Relaxed crystal structures

MgO (I4/m), relaxed in r2SCAN+U:
{"group": "I4/m", "cell": {"a": 8.097, "c": 3.43}, "sites": [["Mg", "8h", 0.123, 0.2968, 0], ["O", "8h", 0.1149, 0.7088, 0]]}

Mg3NiO4 (P4/m), relaxed in r2SCAN+U:
{"group": "P4/m", "cell": {"a": 11.473, "c": 3.384}, "sites": [["Ni", "4j", 0.1964, 0.92, 0], ["Mg", "4j", 0.7123, 0.4214, 0], ["Mg", "4k", 0.701, 0.9133, 0.5], ["Mg", "4k", 0.5986, 0.2122, 0.5], ["O", "4j", 0.2126, 0.0947, 0], ["O", "4j", 0.6986, 0.5953, 0], ["O", "4k", 0.7108, 0.0863, 0.5], ["O", "4k", 0.4238, 0.1981, 0.5]]}

NiO (I4/m), relaxed in r2SCAN+U:
{"group": "I4/m", "cell": {"a": 8.169, "c": 3.221}, "sites": [["Ni", "8h", 0.2722, 0.1052, 0], ["O", "8h", 0.1262, 0.301, 0]]}

Mg3NiO4 (Cm), relaxed in r2SCAN+U:
{"group": "Cm", "cell": {"a": 6.476, "b": 6.411, "c": 5.557, "beta": 124.61}, "sites": [["Mg", "2a", 0, 0, 0], ["Mg", "4b", 0.0018, 0.2509, 0.4981], ["Ni", "2a", 0.4954, 0, 0.996], ["O", "2a", 0.1197, 0, 0.7439], ["O", "2a", 0.631, 0, 0.7525], ["O", "4b", 0.1331, 0.2494, 0.2529]]}

MgNiO2 (Pm), relaxed in r2SCAN+U:
{"group": "Pm", "cell": {"a": 3.188, "b": 3.168, "c": 4.669, "beta": 92.62}, "sites": [["Mg", "1a", 0, 0, 0], ["Ni", "1b", 0.4733, 0.5, 0.4987], ["O", "1a", 0.5199, 0, 0.2453], ["O", "1b", 0.9912, 0.5, 0.7544]]}

MgNiO2 (C2/m), relaxed in r2SCAN+U:
{"group": "C2/m", "cell": {"a": 9.832, "b": 2.969, "c": 5.116, "beta": 99.84}, "sites": [["Mg", "4i", 0.1233, 0, 0.3721], ["Ni", "4i", 0.3737, 0, 0.1251], ["O", "2a", 0, 0, 0], ["O", "2d", 0, 0.5, 0.5], ["O", "4i", 0.2507, 0, 0.7478]]}

Mg3NiO4 (Cm), relaxed in r2SCANh:
{"group": "Cm", "cell": {"a": 6.446, "b": 6.385, "c": 5.542, "beta": 124.46}, "sites": [["Mg", "2a", 0, 0, 0], ["Mg", "4b", 0.0021, 0.2509, 0.4982], ["Ni", "2a", 0.4953, 0, 0.9963], ["O", "2a", 0.1207, 0, 0.7441], ["O", "2a", 0.6307, 0, 0.7529], ["O", "4b", 0.1334, 0.2499, 0.2525]]}
